Relaxed structures: P-62m Pd2Si(10-10) on F-43m AlAs(110)

5 cells of Pd2Si(10-10) on 5 of AlAs(110), with [1-21-6] along [1-11]; the film is strained by +3.2% and −2.5% in the plane and −0.2% along its normal. The learned potential PET-MAD placed the film on the substrate, for up to three pairs of terminations. DFT then relaxed up to 6 Å on each side of the interface, with the rest of the substrate held and the rest of the film rigid, and the same atoms of each slab alone.

The interface (45 Al, 45 As, 90 Pd and 45 Si atoms), relaxed in r2SCAN+rVV10:
225
Lattice="-8.0146 5.6672 0 -4.0073 -11.3344 0 0 0 48" pbc="T T F"
As -6.015 -7.254 7.373
As -10.022 -1.587 7.373
As -6.015 -1.587 7.373
As -2.008 -1.587 7.373
As -6.015 4.08 7.373
Al -8.018 -6.096 8.053
Al -4.011 -6.096 8.053
Al -8.018 -0.429 8.053
Al -4.011 -0.429 8.053
Al -8.018 5.238 8.053
Al -6.01 -8.486 9.495
Al -10.018 -2.819 9.495
Al -6.01 -2.819 9.495
Al -2.003 -2.819 9.495
Al -6.01 2.849 9.495
As -4.008 -9.909 9.608
As -8.015 -4.242 9.608
As -4.008 -4.242 9.608
As -8.015 1.426 9.608
As -4.008 1.426 9.608
As -6.01 -7.112 11.572
Al -8.013 -5.682 11.611
Al -4.006 -5.682 11.611
As -10.017 -1.445 11.572
As -6.01 -1.445 11.572
As -2.003 -1.445 11.572
Al -8.013 -0.015 11.611
Al -4.006 -0.015 11.611
As -6.01 4.222 11.572
Al -8.013 5.652 11.611
As -4.007 -9.918 13.594
Al -6.011 -8.501 13.594
As -8.015 -4.25 13.594
As -4.007 -4.25 13.594
Al -10.018 -2.834 13.594
Al -6.011 -2.834 13.594
Al -2.004 -2.834 13.594
As -8.015 1.417 13.594
As -4.007 1.417 13.594
Al -6.011 2.834 13.594
As -6.011 -7.084 15.598
Al -8.015 -5.667 15.598
Al -4.007 -5.667 15.598
As -10.018 -1.417 15.598
As -6.011 -1.417 15.598
As -2.004 -1.417 15.598
Al -8.015 0 15.598
Al -4.007 0 15.598
Al 0 0 15.598
As -6.011 4.25 15.598
As -4.007 -9.918 17.602
Al -6.011 -8.501 17.602
As -8.015 -4.25 17.602
As -4.007 -4.25 17.602
Al -10.018 -2.834 17.602
Al -6.011 -2.834 17.602
Al -2.004 -2.834 17.602
As -8.015 1.417 17.602
As -4.007 1.417 17.602
Al -6.011 2.834 17.602
Al -4.029 -11.31 19.616
As -5.979 -7.075 19.613
As -10.04 -7.041 19.559
Al -7.998 -5.69 19.598
Al -4.011 -5.631 19.617
As -10.024 -1.377 19.576
As -6.011 -1.436 19.641
As -1.994 -1.422 19.595
Al -8.001 0.007 19.63
Al -3.999 -0.038 19.556
As -3.983 1.515 21.41
Al -10.044 -2.864 21.491
Al -6.011 2.805 21.477
Al -5.996 -8.458 21.643
As -8.016 -4.249 21.583
As -3.979 -4.223 21.632
Al -1.972 -2.811 21.616
As -8.029 1.417 21.644
As -4.004 -9.93 21.666
Al -6.017 -2.843 21.681
Al -4.035 0.211 23.411
As -6.045 -1.222 23.538
As -2.059 -1.248 23.506
As -5.902 4.108 23.504
Al -4.008 -5.612 23.635
As -9.768 -1.69 23.626
Al -7.905 5.565 23.618
As -5.886 -7.156 23.732
Al -8.269 -5.2 23.815
Al -8.001 0.311 23.864
Pd -7.925 -7.139 25.252
Pd -2.147 -5.607 25.356
Pd -9.169 -3.46 25.386
Pd -2.774 -2.462 25.512
Si -5.766 2.534 25.505
Pd -3.821 1.165 25.613
Si -3.231 -7.813 25.747
Si -4.81 -0.986 25.724
Si -10.696 -5.275 25.846
Si -4.184 -4.314 25.828
Pd -5.464 -8.394 25.879
Pd -6.55 -4.73 25.86
Pd -8.022 1.862 25.895
Pd -7.233 -1.264 25.975
Pd -1.005 -0.108 25.953
Pd -6.841 4.029 27.284
Si -6.762 -6.637 27.398
Pd -4.374 -6.175 27.445
Si -7.681 -3.226 27.415
Pd -5.176 -2.763 27.422
Si -1.222 -2.11 27.424
Pd -8.913 -5.338 27.478
Pd -3.528 -9.546 27.636
Pd -9.721 -1.748 27.569
Si -8.369 0.215 27.556
Si -2.144 1.367 27.56
Pd -4.225 2.866 27.647
Pd -2.488 -4.145 27.658
Pd -3.291 -0.734 27.653
Pd -5.894 0.634 27.709
Pd -6.391 -4.736 28.913
Pd -5.594 -8.124 28.971
Pd -7.192 -1.429 28.965
Pd -0.769 -0.243 28.954
Pd -7.992 2.101 28.96
Si -3.264 -7.653 29.41
Si -10.438 -5.527 29.365
Si -4.082 -4.318 29.408
Si -4.883 -0.901 29.413
Si -5.705 2.554 29.422
Pd -8.902 -3.484 29.669
Pd -3.248 1.128 29.75
Pd -8 -6.773 29.8
Pd -2.385 -2.308 29.796
Pd -9.566 -0.035 29.801
Pd -4.098 -9.666 30.889
Pd -4.899 -6.266 30.889
Pd -5.7 -2.865 30.889
Pd -6.502 0.535 30.889
Pd -7.303 3.935 30.889
Si -6.444 -8.306 31.231
Si -7.245 -4.905 31.231
Si -8.047 -1.505 31.231
Si -1.635 -0.372 31.231
Si -8.848 1.895 31.231
Pd -9.596 -5.323 31.606
Pd -3.184 -4.189 31.606
Pd -10.397 -1.923 31.606
Pd -3.985 -0.789 31.606
Pd -4.787 2.611 31.606
Pd -4.917 -8.047 33.089
Pd -7.516 -6.722 33.086
Si -3.622 -6.043 33.087
Pd -5.718 -4.647 33.089
Si -10.835 -3.776 33.087
Pd -8.317 -3.322 33.086
Si -4.423 -2.642 33.087
Pd -1.905 -2.189 33.086
Pd -6.52 -1.246 33.089
Pd -0.108 -0.113 33.089
Pd -9.119 0.078 33.086
Si -5.225 0.758 33.087
Pd -2.707 1.212 33.086
Pd -7.321 2.154 33.089
Si -6.026 4.158 33.087
Pd -9.596 -5.321 34.568
Pd -3.184 -4.188 34.568
Pd -10.397 -1.921 34.568
Pd -3.986 -0.787 34.568
Pd -4.787 2.613 34.568
Si -6.445 -8.308 34.945
Si -7.246 -4.908 34.945
Si -8.048 -1.508 34.945
Si -1.636 -0.374 34.945
Si -8.849 1.893 34.945
Pd -4.096 -9.665 35.286
Pd -4.898 -6.265 35.286
Pd -5.699 -2.864 35.286
Pd -6.501 0.536 35.286
Pd -7.302 3.937 35.286
Pd -8.037 -6.823 36.399
Pd -8.838 -3.423 36.399
Pd -2.427 -2.29 36.399
Pd -9.64 -0.023 36.399
Pd -3.228 1.111 36.399
Si -3.278 -7.704 36.776
Si -10.491 -5.438 36.776
Si -4.08 -4.304 36.776
Si -4.881 -0.904 36.776
Si -5.682 2.497 36.776
Pd -5.588 -8.156 37.196
Pd -6.39 -4.755 37.196
Pd -7.191 -1.355 37.196
Pd -0.779 -0.221 37.196
Pd -7.992 2.045 37.196
Pd -8.914 -5.211 38.533
Pd -2.502 -4.077 38.533
Pd -9.715 -1.81 38.533
Pd -3.303 -0.677 38.533
Pd -4.105 2.723 38.533
Pd -3.573 -9.561 38.693
Si -6.847 -6.602 38.727
Pd -4.374 -6.161 38.693
Si -7.648 -3.201 38.727
Pd -5.176 -2.761 38.693
Si -1.236 -2.068 38.727
Si -8.449 0.199 38.727
Pd -5.977 0.64 38.693
Si -2.038 1.333 38.727
Pd -6.779 4.04 38.693
Pd -5.676 -8.164 40.193
Pd -6.478 -4.763 40.193
Pd -7.279 -1.363 40.193
Pd -0.867 -0.229 40.193
Pd -8.08 2.037 40.193
Si -3.295 -7.776 40.397
Si -10.508 -5.509 40.397
Si -4.097 -4.376 40.397
Si -4.898 -0.976 40.397
Si -5.7 2.425 40.397
Pd -8.529 -6.879 40.658
Pd -2.118 -5.745 40.658
Pd -9.331 -3.478 40.658
Pd -2.919 -2.345 40.658
Pd -3.721 1.056 40.658

The strained slab of P-62m Pd2Si(10-10) alone (90 Pd and 45 Si atoms), relaxed in r2SCAN+rVV10:
135
Lattice="-8.0146 5.6672 0 -4.0073 -11.3344 0 0 0 28.8" pbc="T T F"
Pd -8.545 -6.856 6.846
Pd -2.134 -5.723 6.844
Pd -9.357 -3.46 6.844
Pd -2.94 -2.328 6.845
Pd -3.748 1.078 6.842
Si -3.311 -7.742 7.097
Si -10.521 -5.494 7.098
Si -4.109 -4.358 7.099
Si -4.912 -0.954 7.095
Si -5.717 2.46 7.098
Pd -5.67 -8.12 7.299
Pd -6.465 -4.738 7.302
Pd -7.271 -1.335 7.294
Pd -0.856 -0.21 7.298
Pd -8.074 2.079 7.302
Si -7.664 -3.175 8.74
Si -8.463 0.225 8.739
Si -2.055 1.359 8.731
Pd -3.569 -9.529 8.776
Si -6.861 -6.575 8.754
Pd -4.368 -6.126 8.813
Pd -5.169 -2.728 8.792
Si -1.253 -2.041 8.753
Pd -5.973 0.673 8.781
Pd -6.773 4.077 8.815
Pd -8.928 -5.181 8.966
Pd -2.514 -4.05 8.966
Pd -9.729 -1.782 8.963
Pd -3.318 -0.648 8.961
Pd -4.12 2.752 8.964
Pd -5.578 -8.127 10.269
Pd -6.385 -4.712 10.27
Pd -7.182 -1.316 10.266
Pd -0.777 -0.174 10.268
Pd -7.983 2.078 10.27
Si -3.28 -7.661 10.719
Si -10.499 -5.385 10.72
Si -4.084 -4.255 10.72
Si -4.884 -0.857 10.718
Si -5.684 2.538 10.72
Pd -7.985 -6.793 11.101
Pd -8.796 -3.389 11.098
Pd -2.38 -2.257 11.098
Pd -9.592 0.006 11.099
Pd -3.194 1.142 11.094
Pd -4.094 -9.635 12.201
Pd -4.895 -6.234 12.201
Pd -5.697 -2.834 12.201
Pd -6.498 0.566 12.201
Pd -7.299 3.967 12.201
Si -6.44 -8.274 12.544
Si -7.241 -4.874 12.544
Si -8.043 -1.474 12.544
Si -1.631 -0.34 12.544
Si -8.844 1.927 12.544
Pd -9.592 -5.291 12.918
Pd -3.18 -4.158 12.918
Pd -10.393 -1.891 12.918
Pd -3.982 -0.758 12.918
Pd -4.783 2.643 12.918
Pd -4.913 -8.015 14.402
Pd -7.512 -6.691 14.398
Si -3.618 -6.011 14.399
Pd -5.714 -4.615 14.402
Si -10.831 -3.744 14.399
Pd -8.313 -3.291 14.398
Si -4.42 -2.611 14.399
Pd -1.902 -2.157 14.398
Pd -6.516 -1.215 14.402
Pd -0.104 -0.081 14.402
Pd -9.115 0.11 14.398
Si -5.221 0.789 14.399
Pd -2.703 1.243 14.398
Pd -7.317 2.186 14.402
Si -6.022 4.19 14.399
Pd -9.592 -5.29 15.88
Pd -3.18 -4.156 15.88
Pd -10.393 -1.889 15.88
Pd -3.982 -0.756 15.88
Pd -4.783 2.645 15.88
Si -6.441 -8.277 16.258
Si -7.242 -4.876 16.258
Si -8.044 -1.476 16.258
Si -1.632 -0.343 16.258
Si -8.845 1.924 16.258
Pd -4.092 -9.633 16.598
Pd -4.894 -6.233 16.598
Pd -5.695 -2.833 16.598
Pd -6.497 0.568 16.598
Pd -7.298 3.968 16.598
Pd -8.033 -6.792 17.711
Pd -8.834 -3.391 17.711
Pd -2.423 -2.258 17.711
Pd -9.636 0.009 17.711
Pd -3.224 1.142 17.711
Si -3.274 -7.673 18.089
Si -10.487 -5.406 18.089
Si -4.076 -4.273 18.089
Si -4.877 -0.872 18.089
Si -5.679 2.528 18.089
Pd -5.584 -8.124 18.508
Pd -6.386 -4.724 18.508
Pd -7.187 -1.323 18.508
Pd -0.775 -0.19 18.508
Pd -7.989 2.077 18.508
Pd -8.91 -5.179 19.845
Pd -2.498 -4.046 19.845
Pd -9.711 -1.779 19.845
Pd -3.299 -0.645 19.845
Pd -4.101 2.755 19.845
Pd -3.569 -9.53 20.005
Si -6.843 -6.57 20.04
Pd -4.37 -6.129 20.005
Si -7.644 -3.17 20.04
Pd -5.172 -2.729 20.005
Si -1.232 -2.036 20.04
Si -8.446 0.231 20.04
Pd -5.973 0.671 20.005
Si -2.034 1.364 20.04
Pd -6.775 4.072 20.005
Pd -5.672 -8.132 21.506
Pd -6.474 -4.732 21.506
Pd -7.275 -1.331 21.506
Pd -0.863 -0.198 21.506
Pd -8.076 2.069 21.506
Si -3.291 -7.745 21.709
Si -10.504 -5.478 21.709
Si -4.093 -4.345 21.709
Si -4.894 -0.944 21.709
Si -5.696 2.456 21.709
Pd -8.525 -6.847 21.97
Pd -2.114 -5.714 21.97
Pd -9.327 -3.447 21.97
Pd -2.915 -2.313 21.97
Pd -3.717 1.087 21.97

The strained slab of P-62m Pd2Si(10-10) alone (90 Pd and 45 Si atoms), relaxed in r2SCAN+rVV10:
135
Lattice="-8.0146 5.6672 0 -4.0073 -11.3344 0 0 0 28.8" pbc="T T F"
Pd -5.015 -9.285 6.85
Pd -6.9 -2.127 6.815
Pd -0.53 -0.843 6.785
Pd -7.559 0.858 6.804
Pd -5.993 -5.618 6.856
Si -1.883 -5.061 7.204
Si -9.189 -2.647 7.2
Si -2.744 -1.495 7.209
Si -3.315 1.642 7.235
Si -8.302 -6.197 7.261
Pd -10.29 -4.821 7.322
Pd -3.898 -3.651 7.32
Pd -4.826 -0.26 7.317
Pd -3.277 -7.043 7.353
Pd -6.238 3.302 7.591
Pd -1.183 -3.051 8.524
Pd -6.769 -7.65 8.588
Pd -7.625 -4.14 8.633
Pd -8.411 -0.816 8.76
Pd -1.933 0.34 8.825
Si -7.654 4.733 8.943
Si -4.477 -8.801 9.019
Si -5.258 -5.383 8.988
Si -6.065 -2.111 8.959
Si -6.883 1.326 8.97
Pd -4.531 1.658 9.331
Pd -2.909 -5.17 9.415
Pd -10.16 -2.903 9.413
Pd -3.733 -1.769 9.408
Pd -9.281 -6.29 9.454
Pd -6.764 -5.826 10.824
Si -2.458 -3.298 10.844
Pd -1.122 -1.35 10.849
Pd -5.793 -0.319 10.825
Pd -8.388 1.025 10.847
Pd -5.988 -9.185 10.877
Si -8.057 -7.846 10.851
Pd -4.175 -7.138 10.903
Pd -11.411 -4.894 10.868
Si -8.867 -4.42 10.867
Pd -4.969 -3.757 10.904
Pd -7.547 -2.432 10.873
Si -9.656 -1.03 10.884
Si -3.267 0.105 10.878
Pd -6.554 3.035 10.918
Pd -9.301 -6.285 12.334
Pd -2.89 -5.151 12.334
Pd -10.103 -2.885 12.334
Pd -3.691 -1.751 12.334
Pd -4.493 1.649 12.334
Si -4.438 -8.965 12.712
Si -5.239 -5.564 12.712
Si -6.041 -2.164 12.712
Si -6.842 1.236 12.712
Si -7.644 4.636 12.712
Pd -6.786 -7.608 13.052
Pd -7.588 -4.208 13.052
Pd -1.176 -3.075 13.052
Pd -8.389 -0.808 13.052
Pd -1.977 0.326 13.052
Pd -3.579 -7.04 14.244
Pd -10.792 -4.773 14.244
Pd -4.381 -3.64 14.244
Pd -5.182 -0.24 14.244
Pd -5.984 3.161 14.244
Si -8.446 -6.134 14.586
Si -2.034 -5 14.586
Si -9.248 -2.733 14.586
Si -2.836 -1.6 14.586
Si -3.637 1.801 14.586
Pd -5.294 -9.117 14.961
Pd -6.096 -5.716 14.961
Pd -6.897 -2.316 14.961
Pd -0.485 -1.182 14.961
Pd -7.699 1.084 14.961
Si -4.055 -10.664 16.442
Pd -7.374 -7.717 16.44
Si -4.856 -7.263 16.442
Pd -9.973 -6.393 16.444
Pd -3.561 -5.259 16.444
Pd -8.176 -4.317 16.44
Si -5.658 -3.863 16.442
Pd -1.764 -3.183 16.44
Pd -10.774 -2.992 16.444
Pd -4.363 -1.859 16.444
Pd -8.977 -0.916 16.44
Si -6.459 -0.463 16.442
Pd -2.565 0.217 16.44
Pd -5.164 1.542 16.444
Si -7.261 2.938 16.442
Pd -5.287 -9.121 17.925
Pd -6.088 -5.721 17.925
Pd -6.889 -2.32 17.925
Pd -0.478 -1.187 17.925
Pd -7.691 1.08 17.925
Si -8.45 -6.152 18.276
Si -2.039 -5.018 18.276
Si -9.252 -2.751 18.276
Si -2.84 -1.618 18.276
Si -3.642 1.782 18.276
Pd -3.559 -7.047 18.602
Pd -10.772 -4.781 18.602
Pd -4.36 -3.647 18.602
Pd -5.162 -0.247 18.602
Pd -5.963 3.154 18.602
Pd -6.864 -7.618 19.769
Pd -7.665 -4.217 19.769
Pd -1.254 -3.084 19.769
Pd -8.467 -0.817 19.769
Pd -2.055 0.317 19.769
Si -4.527 -9.013 20.193
Si -5.329 -5.613 20.193
Si -6.13 -2.213 20.193
Si -6.932 1.188 20.193
Si -7.733 4.588 20.193
Pd -9.355 -6.291 20.521
Pd -2.943 -5.158 20.521
Pd -10.156 -2.891 20.521
Pd -3.745 -1.758 20.521
Pd -4.546 1.643 20.521
Pd -4.292 -7.183 21.7
Pd -11.505 -4.916 21.7
Pd -5.093 -3.783 21.7
Pd -5.895 -0.382 21.7
Pd -6.696 3.018 21.7
Pd -6.175 -9.237 22.01
Si -8.182 -7.858 21.954
Pd -6.976 -5.837 22.01
Si -8.984 -4.458 21.954
Si -2.572 -3.324 21.954
Pd -7.777 -2.437 22.01
Pd -1.366 -1.303 22.01
Si -9.785 -1.057 21.954
Si -3.373 0.076 21.954
Pd -8.579 0.964 22.01

The interface (45 Al, 45 As, 90 Pd and 45 Si atoms), relaxed in r2SCAN+rVV10:
225
Lattice="-8.0146 5.6672 0 -4.0073 -11.3344 0 0 0 48" pbc="T T F"
As -6.015 -7.254 7.285
As -10.022 -1.587 7.285
As -6.015 -1.587 7.285
As -2.008 -1.587 7.285
As -6.015 4.08 7.285
Al -8.018 -6.096 7.964
Al -4.011 -6.096 7.964
Al -8.018 -0.429 7.964
Al -4.011 -0.429 7.964
Al -8.018 5.238 7.964
Al -6.01 -8.486 9.407
Al -10.018 -2.819 9.407
Al -6.01 -2.819 9.407
Al -2.003 -2.819 9.407
Al -6.01 2.849 9.407
As -4.008 -9.909 9.52
As -8.015 -4.242 9.52
As -4.008 -4.242 9.52
As -8.015 1.426 9.52
As -4.008 1.426 9.52
As -6.01 -7.112 11.484
Al -8.013 -5.682 11.523
Al -4.006 -5.682 11.523
As -10.017 -1.445 11.484
As -6.01 -1.445 11.484
As -2.003 -1.445 11.484
Al -8.013 -0.015 11.523
Al -4.006 -0.015 11.523
As -6.01 4.222 11.484
Al -8.013 5.652 11.523
As -4.007 -9.918 13.506
Al -6.011 -8.501 13.506
As -8.015 -4.25 13.506
As -4.007 -4.25 13.506
Al -10.018 -2.834 13.506
Al -6.011 -2.834 13.506
Al -2.004 -2.834 13.506
As -8.015 1.417 13.506
As -4.007 1.417 13.506
Al -6.011 2.834 13.506
As -6.011 -7.084 15.51
Al -8.015 -5.667 15.51
Al -4.007 -5.667 15.51
As -10.018 -1.417 15.51
As -6.011 -1.417 15.51
As -2.004 -1.417 15.51
Al -8.015 0 15.51
Al -4.007 0 15.51
Al 0 0 15.51
As -6.011 4.25 15.51
As -4.007 -9.918 17.513
Al -6.011 -8.501 17.513
As -8.015 -4.25 17.513
As -4.007 -4.25 17.513
Al -10.018 -2.834 17.513
Al -6.011 -2.834 17.513
Al -2.004 -2.834 17.513
As -8.015 1.417 17.513
As -4.007 1.417 17.513
Al -6.011 2.834 17.513
As -6.017 -7.065 19.506
Al -8.043 -5.708 19.484
Al -4.008 -5.655 19.517
As -10.012 -1.375 19.466
As -5.979 -1.434 19.527
As -2.003 -1.414 19.515
Al -7.984 -0.015 19.512
Al -0.029 0.021 19.514
As -6.053 4.244 19.523
Al -3.992 0.022 19.556
As -4.062 -9.785 21.448
Al -9.992 -2.837 21.39
As -8.046 -4.296 21.463
As -3.932 -4.27 21.544
Al -6.023 -2.944 21.471
Al -1.946 -2.841 21.505
As -8.001 1.37 21.538
Al -6.02 2.799 21.511
Al -6.077 -8.39 21.564
As -4.007 1.456 21.575
Al -4.05 -11.286 23.328
As -10.047 -7.024 23.427
Al -3.709 -5.842 23.41
As -5.934 -1.491 23.413
As -6.018 -6.785 23.523
As -2.115 -1.409 23.453
As -9.777 -1.787 23.575
Al -8.084 0.082 23.628
Al -4.015 0.103 23.643
Al -8.337 -5.239 23.712
Pd -9.432 -3.623 25.41
Si -5.412 -2.876 25.379
Si -3.889 -9.686 25.49
Pd -5.907 -8.335 25.466
Pd -2.292 -5.788 25.548
Pd -6.675 -4.93 25.5
Pd -1.087 -0.394 25.545
Pd -7.542 -1.433 25.565
Pd -8.159 1.672 25.584
Si -7.04 3.821 25.589
Pd -2.852 -2.614 25.655
Si -6.057 0.526 25.715
Si -4.621 -6.403 25.819
Pd -8.508 -6.952 25.884
Pd -3.716 0.921 25.974
Pd -10.718 -5.549 27.01
Pd -4.315 -4.411 27.032
Pd -3.317 -7.986 27.092
Pd -4.969 -1.248 27.059
Pd -5.84 2.391 27.116
Si -8.369 -5.058 27.363
Si -1.894 -4.1 27.374
Si -9.031 -1.759 27.436
Si -2.62 -0.794 27.412
Si -7.461 -8.48 27.457
Pd -5.318 -9.918 27.685
Pd -6.856 -3.154 27.686
Pd -8.385 3.606 27.73
Pd -5.765 -6.617 27.907
Pd -7.269 0.177 27.942
Pd -2.768 -5.993 28.931
Pd -4.345 0.753 28.925
Pd -9.226 -7.075 28.989
Pd -9.924 -3.788 28.973
Pd -3.505 -2.642 28.984
Si -4.294 -8.126 29.328
Si -11.509 -5.767 29.297
Si -5.099 -4.615 29.314
Si -5.87 -1.328 29.331
Si -6.71 2.192 29.34
Pd -7.43 -5.068 29.637
Pd -9.036 1.702 29.637
Pd -6.678 -8.473 29.706
Pd -8.263 -1.68 29.692
Pd -1.813 -0.526 29.662
Pd -4.559 -9.879 31.152
Pd -2.761 -7.804 31.156
Si -7.878 -6.933 31.154
Pd -5.36 -6.479 31.152
Pd -9.974 -5.537 31.156
Pd -3.563 -4.403 31.156
Si -8.68 -3.533 31.154
Pd -6.162 -3.079 31.152
Si -2.268 -2.399 31.154
Pd -4.364 -1.003 31.156
Si -9.481 -0.132 31.154
Pd -6.963 0.322 31.152
Si -3.069 1.001 31.154
Pd -5.166 2.397 31.156
Pd -7.764 3.722 31.152
Pd -6.639 -8.478 32.634
Pd -7.44 -5.078 32.634
Pd -8.242 -1.677 32.634
Pd -1.83 -0.544 32.634
Pd -9.043 1.723 32.634
Si -4.289 -8.065 33.012
Si -11.502 -5.798 33.012
Si -5.091 -4.665 33.012
Si -5.892 -1.264 33.012
Si -6.694 2.136 33.012
Pd -9.154 -7.155 33.352
Pd -2.742 -6.021 33.352
Pd -9.955 -3.754 33.352
Pd -3.544 -2.621 33.352
Pd -4.345 0.779 33.352
Pd -5.148 -9.989 34.544
Pd -5.949 -6.589 34.544
Pd -6.751 -3.189 34.544
Pd -7.552 0.211 34.544
Pd -8.354 3.612 34.544
Si -7.494 -8.629 34.886
Si -8.296 -5.229 34.886
Si -1.884 -4.096 34.886
Si -9.097 -1.829 34.886
Si -2.685 -0.695 34.886
Pd -3.433 -7.913 35.261
Pd -10.646 -5.646 35.261
Pd -4.234 -4.513 35.261
Pd -5.036 -1.113 35.261
Pd -5.837 2.288 35.261
Si -3.886 -9.77 36.717
Pd -5.972 -8.386 36.74
Pd -8.563 -7.059 36.73
Si -4.687 -6.37 36.717
Pd -2.152 -5.926 36.73
Pd -6.774 -4.986 36.74
Pd -9.365 -3.659 36.73
Si -5.489 -2.969 36.717
Pd -2.953 -2.526 36.73
Pd -7.575 -1.585 36.74
Pd -1.163 -0.452 36.74
Si -6.29 0.431 36.717
Pd -3.755 0.875 36.73
Pd -8.377 1.815 36.74
Si -7.092 3.831 36.717
Pd -3.446 -7.902 38.18
Pd -10.659 -5.635 38.18
Pd -4.247 -4.501 38.18
Pd -5.048 -1.101 38.18
Pd -5.85 2.299 38.18
Si -7.521 -8.701 38.575
Si -8.323 -5.301 38.575
Si -1.911 -4.168 38.575
Si -9.124 -1.901 38.575
Si -2.712 -0.767 38.575
Pd -5.171 -10.019 38.932
Pd -5.972 -6.618 38.932
Pd -6.774 -3.218 38.932
Pd -7.575 0.182 38.932
Pd -8.377 3.583 38.932
Pd -9.65 -7.166 40.247
Pd -3.238 -6.032 40.247
Pd -10.451 -3.765 40.247
Pd -4.039 -2.632 40.247
Pd -4.841 0.768 40.247
Si -4.484 -8.106 40.392
Si -11.697 -5.839 40.392
Si -5.285 -4.705 40.392
Si -6.087 -1.305 40.392
Si -6.888 2.095 40.392
Pd -6.835 -8.57 40.746
Pd -7.636 -5.17 40.746
Pd -8.438 -1.769 40.746
Pd -2.026 -0.636 40.746
Pd -9.239 1.631 40.746

The strained slab of P-62m Pd2Si(10-10) alone (90 Pd and 45 Si atoms), relaxed in r2SCAN+rVV10:
135
Lattice="-8.0146 5.6672 0 -4.0073 -11.3344 0 0 0 28.8" pbc="T T F"
Pd -5.781 -8.303 6.79
Pd -6.57 -4.947 6.804
Pd -7.379 -1.52 6.786
Pd -0.962 -0.411 6.792
Pd -8.179 1.879 6.8
Si -3.77 -9.714 6.875
Si -4.532 -6.31 6.899
Si -5.369 -2.916 6.879
Si -6.149 0.488 6.889
Si -6.952 3.889 6.893
Pd -8.474 -6.969 7.146
Pd -9.265 -3.58 7.134
Pd -2.864 -2.442 7.125
Pd -10.063 -0.172 7.168
Pd -3.646 0.956 7.162
Pd -3.386 -7.893 8.296
Pd -10.62 -5.597 8.297
Pd -4.201 -4.462 8.297
Pd -4.998 -1.084 8.296
Pd -5.794 2.323 8.296
Si -7.401 -8.525 8.632
Si -8.215 -5.135 8.633
Si -1.799 -3.985 8.632
Si -8.998 -1.751 8.631
Si -2.593 -0.624 8.632
Pd -5.07 -9.957 9.031
Pd -6.661 -3.156 9.042
Pd -5.804 -6.562 9.076
Pd -7.438 0.239 9.052
Pd -8.228 3.643 9.066
Pd -9.175 -7.124 10.214
Pd -2.775 -5.995 10.216
Pd -9.962 -3.728 10.218
Pd -3.549 -2.591 10.215
Pd -4.371 0.803 10.218
Si -4.279 -8.048 10.556
Si -11.498 -5.755 10.557
Si -5.083 -4.625 10.558
Si -5.886 -1.234 10.556
Si -6.683 2.16 10.556
Pd -6.646 -8.461 10.903
Pd -7.44 -5.061 10.9
Pd -8.246 -1.654 10.904
Pd -1.831 -0.521 10.902
Pd -9.046 1.736 10.9
Pd -4.556 -9.861 12.39
Pd -2.758 -7.785 12.393
Si -7.875 -6.915 12.391
Pd -5.357 -6.461 12.39
Pd -9.971 -5.518 12.393
Pd -3.56 -4.385 12.393
Si -8.677 -3.514 12.391
Pd -6.159 -3.06 12.39
Si -2.265 -2.381 12.391
Pd -4.361 -0.985 12.393
Si -9.478 -0.114 12.391
Pd -6.96 0.34 12.39
Si -3.066 1.02 12.391
Pd -5.163 2.416 12.393
Pd -7.762 3.74 12.39
Pd -6.636 -8.46 13.872
Pd -7.437 -5.059 13.872
Pd -8.239 -1.659 13.872
Pd -1.827 -0.526 13.872
Pd -9.04 1.741 13.872
Si -4.286 -8.046 14.249
Si -11.499 -5.78 14.249
Si -5.088 -4.646 14.249
Si -5.889 -1.246 14.249
Si -6.691 2.155 14.249
Pd -9.151 -7.136 14.59
Pd -2.739 -6.003 14.59
Pd -9.952 -3.736 14.59
Pd -3.541 -2.602 14.59
Pd -4.342 0.798 14.59
Pd -5.145 -9.971 15.782
Pd -5.946 -6.571 15.782
Pd -6.748 -3.171 15.782
Pd -7.549 0.23 15.782
Pd -8.351 3.63 15.782
Si -7.491 -8.611 16.124
Si -8.293 -5.211 16.124
Si -1.881 -4.077 16.124
Si -9.094 -1.81 16.124
Si -2.682 -0.677 16.124
Pd -3.43 -7.895 16.499
Pd -10.643 -5.628 16.499
Pd -4.231 -4.495 16.499
Pd -5.033 -1.094 16.499
Pd -5.834 2.306 16.499
Si -3.883 -9.752 17.954
Pd -5.969 -8.368 17.977
Pd -8.56 -7.041 17.967
Si -4.684 -6.351 17.954
Pd -2.149 -5.908 17.967
Pd -6.771 -4.967 17.977
Pd -9.362 -3.641 17.967
Si -5.486 -2.951 17.954
Pd -2.95 -2.507 17.967
Pd -7.572 -1.567 17.977
Pd -1.16 -0.433 17.977
Si -6.287 0.449 17.954
Pd -3.752 0.893 17.967
Pd -8.374 1.833 17.977
Si -7.089 3.85 17.954
Pd -3.443 -7.883 19.418
Pd -10.656 -5.616 19.418
Pd -4.244 -4.483 19.418
Pd -5.045 -1.083 19.418
Pd -5.847 2.318 19.418
Si -7.518 -8.683 19.813
Si -8.32 -5.283 19.813
Si -1.908 -4.149 19.813
Si -9.121 -1.882 19.813
Si -2.709 -0.749 19.813
Pd -5.168 -10 20.17
Pd -5.969 -6.6 20.17
Pd -6.771 -3.2 20.17
Pd -7.572 0.201 20.17
Pd -8.374 3.601 20.17
Pd -9.647 -7.147 21.485
Pd -3.235 -6.014 21.485
Pd -10.448 -3.747 21.485
Pd -4.036 -2.614 21.485
Pd -4.838 0.787 21.485
Si -4.481 -8.087 21.629
Si -11.694 -5.821 21.629
Si -5.282 -4.687 21.629
Si -6.084 -1.287 21.629
Si -6.885 2.114 21.629
Pd -6.832 -8.552 21.983
Pd -7.633 -5.151 21.983
Pd -8.435 -1.751 21.983
Pd -2.023 -0.617 21.983
Pd -9.236 1.649 21.983
